Relaxed crystal structures

InSbS3 (Pnma), relaxed in r2SCAN+rVV10:
{"group": "Pnma", "cell": {"a": 9.328, "b": 3.827, "c": 13.273}, "sites": [["In", "4c", 0.1527, 0.25, 0.0437], ["Sb", "4c", 0.4735, 0.75, 0.1506], ["S", "4c", 0.9993, 0.75, 0.1167], ["S", "4c", 0.3414, 0.75, 0.9839], ["S", "4c", 0.3095, 0.25, 0.2081]]}

Ti2Ni2InSb (I-42d), relaxed in r2SCAN+rVV10:
{"group": "I-42d", "cell": {"a": 5.883, "c": 11.783}, "sites": [["In", "4a", 0, 0, 0], ["Sb", "4b", 0, 0, 0.5], ["Ti", "8c", 0, 0, 0.2461], ["Ni", "8d", 0.2597, 0.25, 0.125]]}

InSbS3 (R3m), relaxed in r2SCAN+rVV10:
{"group": "R3m", "cell": {"a": 3.856, "c": 27.181}, "sites": [["In", "3a", 0, 0, 0.6074], ["Sb", "3a", 0, 0, 0.4045], ["S", "3a", 0, 0, 0.0034], ["S", "3a", 0, 0, 0.79], ["S", "3a", 0, 0, 0.2294]]}

InSbSeS2 (R3m), relaxed in r2SCAN+rVV10:
{"group": "R3m", "cell": {"a": 3.91, "c": 27.588}, "sites": [["In", "3a", 0, 0, 0.6011], ["Sb", "3a", 0, 0, 0.4042], ["Se", "3a", 0, 0, 0.0003], ["S", "3a", 0, 0, 0.7879], ["S", "3a", 0, 0, 0.2247]]}

InSbS3 (R-3m), relaxed in r2SCAN+rVV10:
{"group": "R-3m", "cell": {"a": 3.843, "c": 54.834}, "sites": [["S", "3a", 0, 0, 0], ["In", "6c", 0, 0, 0.6989], ["S", "6c", 0, 0, 0.3875], ["S", "6c", 0, 0, 0.1068], ["Sb", "6c", 0, 0, 0.7999], ["S", "3b", 0, 0, 0.5]]}

InSbSeS2 (P3m1), relaxed in optB86b-vdW:
{"group": "P3m1", "cell": {"a": 3.924, "c": 9.259}, "sites": [["Se", "1a", 0, 0, 0], ["Sb", "1b", "1/3", "2/3", 0.2104], ["S", "1c", "2/3", "1/3", 0.3623], ["In", "1c", "2/3", "1/3", 0.802], ["S", "1b", "1/3", "2/3", 0.6716]]}

InSbS3 (P21/m), relaxed in optB86b-vdW:
{"group": "P2_1/m", "cell": {"a": 8.84, "b": 3.872, "c": 7.578, "beta": 89.92}, "sites": [["In", "2e", 0.1318, 0.25, 0.1139], ["Sb", "2e", 0.506, 0.75, 0.2421], ["S", "2e", 0.9657, 0.75, 0.2137], ["S", "2e", 0.3336, 0.75, 0.9806], ["S", "2e", 0.3359, 0.25, 0.3723]]}

InSbSeS2 (R-3m), relaxed in optB86b-vdW:
{"group": "R-3m", "cell": {"a": 3.93, "c": 54.888}, "sites": [["S", "6c", 0, 0, 0.3578], ["Sb", "6c", 0, 0, 0.0503], ["Se", "6c", 0, 0, 0.7522], ["In", "6c", 0, 0, 0.4525], ["S", "6c", 0, 0, 0.1409]]}

InSbSeS2 (R-3m), relaxed in r2SCAN+rVV10:
{"group": "R-3m", "cell": {"a": 3.912, "c": 55.265}, "sites": [["S", "6c", 0, 0, 0.3588], ["Sb", "6c", 0, 0, 0.0508], ["Se", "6c", 0, 0, 0.7523], ["In", "6c", 0, 0, 0.4523], ["S", "6c", 0, 0, 0.1401]]}

InSbSeS2 (Pnma), relaxed in r2SCAN+rVV10:
{"group": "Pnma", "cell": {"a": 9.29, "b": 3.906, "c": 13.665}, "sites": [["In", "4c", 0.146, 0.25, 0.0467], ["Sb", "4c", 0.4805, 0.75, 0.1417], ["S", "4c", 0.9934, 0.75, 0.1133], ["S", "4c", 0.3422, 0.75, 0.9851], ["Se", "4c", 0.3082, 0.25, 0.211]]}

InSbSeS2 (Pnma), relaxed in r2SCAN+rVV10:
{"group": "Pnma", "cell": {"a": 9.631, "b": 3.879, "c": 13.226}, "sites": [["In", "4c", 0.149, 0.25, 0.045], ["Sb", "4c", 0.4641, 0.75, 0.1548], ["S", "4c", 1.0018, 0.75, 0.1163], ["Se", "4c", 0.3371, 0.75, 0.975], ["S", "4c", 0.3041, 0.25, 0.2098]]}

InSbOS2 (Pnma), relaxed in r2SCAN+rVV10:
{"group": "Pnma", "cell": {"a": 9.152, "b": 3.645, "c": 12.96}, "sites": [["In", "4c", 0.1565, 0.25, 0.05], ["Sb", "4c", 0.4567, 0.75, 0.1482], ["S", "4c", 0.9948, 0.75, 0.1243], ["S", "4c", 0.3319, 0.75, 0.9736], ["O", "4c", 0.3361, 0.25, 0.1686]]}
